Relaxed structures from a DFT study of Ge (Fd-3m); in tension along [210]

They can include metastable forms, forms that only their symmetry keeps from distorting, and reference structures, such as a clean host or a free molecule. Many lattices were held, and may come from another functional.

The crystal (Ge), relaxed in r2SCAN with its tensile strain held at 1% and its other strains free:
{"group": "C2/c", "cell": {"a": 5.681, "b": 5.664, "c": 4.02, "beta": 134.54}, "sites": [["Ge", "4e", 0, 0.1255, 0.75]]}

The crystal (Ge), relaxed in r2SCAN with its tensile strain held at 2.5% and its other strains free:
{"group": "C2/c", "cell": {"a": 5.684, "b": 5.638, "c": 4.025, "beta": 133.86}, "sites": [["Ge", "4e", 0, 0.1261, 0.75]]}

The crystal (Ge), relaxed in r2SCAN with its tensile strain held at 5% and its other strains free:
{"group": "C2/c", "cell": {"a": 5.699, "b": 5.595, "c": 4.032, "beta": 132.78}, "sites": [["Ge", "4e", 0, 0.1273, 0.75]]}

The crystal (Ge), relaxed in r2SCAN with its tensile strain held at 7.5% and its other strains free:
{"group": "C2/c", "cell": {"a": 5.722, "b": 5.55, "c": 4.039, "beta": 131.73}, "sites": [["Ge", "4e", 0, 0.1284, 0.75]]}

The crystal (Ge), relaxed in r2SCAN with its tensile strain held at 10% and its other strains free:
{"group": "C2/c", "cell": {"a": 5.749, "b": 5.502, "c": 4.045, "beta": 130.71}, "sites": [["Ge", "4e", 0, 0.1298, 0.75]]}

The crystal (Ge), relaxed in r2SCAN with its tensile strain held at 12.5% and its other strains free:
{"group": "C2/c", "cell": {"a": 5.79, "b": 5.461, "c": 4.048, "beta": 129.75}, "sites": [["Ge", "4e", 0, 0.1312, 0.75]]}

The crystal (Ge), relaxed in r2SCAN with its tensile strain held at 15% and its other strains free:
{"group": "C2/c", "cell": {"a": 5.831, "b": 5.398, "c": 4.055, "beta": 128.81}, "sites": [["Ge", "4e", 0, 0.1326, 0.75]]}

The crystal (Ge), relaxed in r2SCAN with its tensile strain held at 17.5% and its other strains free:
{"group": "C2/c", "cell": {"a": 5.89, "b": 5.324, "c": 4.066, "beta": 128.01}, "sites": [["Ge", "4e", 0, 0.134, 0.75]]}

The crystal (Ge), relaxed in r2SCAN with its tensile strain held at 22.5% and its other strains free:
{"group": "C2/c", "cell": {"a": 6.008, "b": 5.092, "c": 4.06, "beta": 126.28}, "sites": [["Ge", "4e", 0, 0.1401, 0.75]]}

The crystal (Ge), relaxed in r2SCAN with its tensile strain held at 25% and its other strains free:
{"group": "C2/c", "cell": {"a": 6.073, "b": 4.938, "c": 4.058, "beta": 125.48}, "sites": [["Ge", "4e", 0, 0.1448, 0.75]]}

The crystal (Ge), relaxed in r2SCAN with its tensile strain held at 20% and its other strains free:
{"group": "C2/c", "cell": {"a": 5.947, "b": 5.216, "c": 4.064, "beta": 127.14}, "sites": [["Ge", "4e", 0, 0.1368, 0.75]]}

The crystal (Ge), relaxed in r2SCAN with its tensile strain held at 27.5% and its other strains free:
{"group": "C2/c", "cell": {"a": 6.123, "b": 4.816, "c": 4.05, "beta": 124.55}, "sites": [["Ge", "4e", 0, 0.1486, 0.75]]}

The crystal (Ge), relaxed in PBEsol with its tensile strain held at 1% and its other strains free:
{"group": "C2/c", "cell": {"a": 5.675, "b": 5.656, "c": 4.016, "beta": 134.54}, "sites": [["Ge", "4e", 0, 0.1255, 0.75]]}

The crystal (Ge), relaxed in PBEsol with its tensile strain held at 2.5% and its other strains free:
{"group": "C2/c", "cell": {"a": 5.677, "b": 5.629, "c": 4.019, "beta": 133.85}, "sites": [["Ge", "4e", 0, 0.1263, 0.75]]}

The crystal (Ge), relaxed in PBEsol with its tensile strain held at 5% and its other strains free:
{"group": "C2/c", "cell": {"a": 5.689, "b": 5.583, "c": 4.027, "beta": 132.75}, "sites": [["Ge", "4e", 0, 0.1275, 0.75]]}

The crystal (Ge), relaxed in PBEsol with its tensile strain held at 7.5% and its other strains free:
{"group": "C2/c", "cell": {"a": 5.709, "b": 5.534, "c": 4.032, "beta": 131.68}, "sites": [["Ge", "4e", 0, 0.1289, 0.75]]}

The crystal (Ge), relaxed in PBEsol with its tensile strain held at 10% and its other strains free:
{"group": "C2/c", "cell": {"a": 5.741, "b": 5.481, "c": 4.039, "beta": 130.68}, "sites": [["Ge", "4e", 0, 0.1304, 0.75]]}

The crystal (Ge), relaxed in PBEsol with its tensile strain held at 12.5% and its other strains free:
{"group": "C2/c", "cell": {"a": 5.778, "b": 5.414, "c": 4.041, "beta": 129.7}, "sites": [["Ge", "4e", 0, 0.1323, 0.75]]}

The crystal (Ge), relaxed in PBEsol with its tensile strain held at 15% and its other strains free:
{"group": "C2/c", "cell": {"a": 5.828, "b": 5.321, "c": 4.046, "beta": 128.81}, "sites": [["Ge", "4e", 0, 0.1345, 0.75]]}

The crystal (Ge), relaxed in PBEsol with its tensile strain held at 20% and its other strains free:
{"group": "C2/c", "cell": {"a": 5.959, "b": 5.042, "c": 4.049, "beta": 127.19}, "sites": [["Ge", "4e", 0, 0.1418, 0.75]]}

The crystal (Ge), relaxed in PBEsol with its tensile strain held at 22.5% and its other strains free:
{"group": "C2/c", "cell": {"a": 6.025, "b": 4.835, "c": 4.035, "beta": 126.31}, "sites": [["Ge", "4e", 0, 0.1486, 0.75]]}

The crystal (Ge), relaxed in PBEsol with its tensile strain held at 17.5% and its other strains free:
{"group": "C2/c", "cell": {"a": 5.89, "b": 5.191, "c": 4.05, "beta": 127.98}, "sites": [["Ge", "4e", 0, 0.1378, 0.75]]}

The crystal (Ge), relaxed in RPBE with its tensile strain held at 1% and its other strains free:
{"group": "C2/c", "cell": {"a": 5.821, "b": 5.797, "c": 4.117, "beta": 134.55}, "sites": [["Ge", "4e", 0, 0.1255, 0.75]]}

The crystal (Ge), relaxed in RPBE with its tensile strain held at 2.5% and its other strains free:
{"group": "C2/c", "cell": {"a": 5.822, "b": 5.776, "c": 4.121, "beta": 133.86}, "sites": [["Ge", "4e", 0, 0.1262, 0.75]]}

The crystal (Ge), relaxed in RPBE with its tensile strain held at 5% and its other strains free:
{"group": "C2/c", "cell": {"a": 5.836, "b": 5.736, "c": 4.129, "beta": 132.77}, "sites": [["Ge", "4e", 0, 0.1272, 0.75]]}

The crystal (Ge), relaxed in RPBE with its tensile strain held at 7.5% and its other strains free:
{"group": "C2/c", "cell": {"a": 5.859, "b": 5.694, "c": 4.137, "beta": 131.72}, "sites": [["Ge", "4e", 0, 0.1284, 0.75]]}

The crystal (Ge), relaxed in RPBE with its tensile strain held at 10% and its other strains free:
{"group": "C2/c", "cell": {"a": 5.887, "b": 5.652, "c": 4.143, "beta": 130.71}, "sites": [["Ge", "4e", 0, 0.1297, 0.75]]}

The crystal (Ge), relaxed in RPBE with its tensile strain held at 12.5% and its other strains free:
{"group": "C2/c", "cell": {"a": 5.922, "b": 5.601, "c": 4.149, "beta": 129.72}, "sites": [["Ge", "4e", 0, 0.131, 0.75]]}

The crystal (Ge), relaxed in RPBE with its tensile strain held at 15% and its other strains free:
{"group": "C2/c", "cell": {"a": 5.965, "b": 5.547, "c": 4.16, "beta": 128.81}, "sites": [["Ge", "4e", 0, 0.132, 0.75]]}

The crystal (Ge), relaxed in RPBE with its tensile strain held at 17.5% and its other strains free:
{"group": "C2/c", "cell": {"a": 6.01, "b": 5.49, "c": 4.167, "beta": 127.9}, "sites": [["Ge", "4e", 0, 0.1332, 0.75]]}

The crystal (Ge), relaxed in RPBE with its tensile strain held at 20% and its other strains free:
{"group": "C2/c", "cell": {"a": 6.059, "b": 5.403, "c": 4.169, "beta": 126.99}, "sites": [["Ge", "4e", 0, 0.1352, 0.75]]}

The crystal (Ge), relaxed in RPBE with its tensile strain held at 27.5% and its other strains free:
{"group": "C2/c", "cell": {"a": 6.225, "b": 4.95, "c": 4.145, "beta": 124.25}, "sites": [["Ge", "4e", 0, 0.1483, 0.75]]}

The crystal (Ge), relaxed in RPBE with its tensile strain held at 26.25% and its other strains free:
{"group": "C2/c", "cell": {"a": 6.217, "b": 5.061, "c": 4.161, "beta": 124.89}, "sites": [["Ge", "4e", 0, 0.1437, 0.75]]}

The crystal (Ge), relaxed in RPBE with its tensile strain held at 25% and its other strains free:
{"group": "C2/c", "cell": {"a": 6.185, "b": 5.13, "c": 4.163, "beta": 125.3}, "sites": [["Ge", "4e", 0, 0.142, 0.75]]}

The crystal (Ge), relaxed in RPBE with its tensile strain held at 22.5% and its other strains free:
{"group": "C2/c", "cell": {"a": 6.125, "b": 5.28, "c": 4.169, "beta": 126.17}, "sites": [["Ge", "4e", 0, 0.138, 0.75]]}
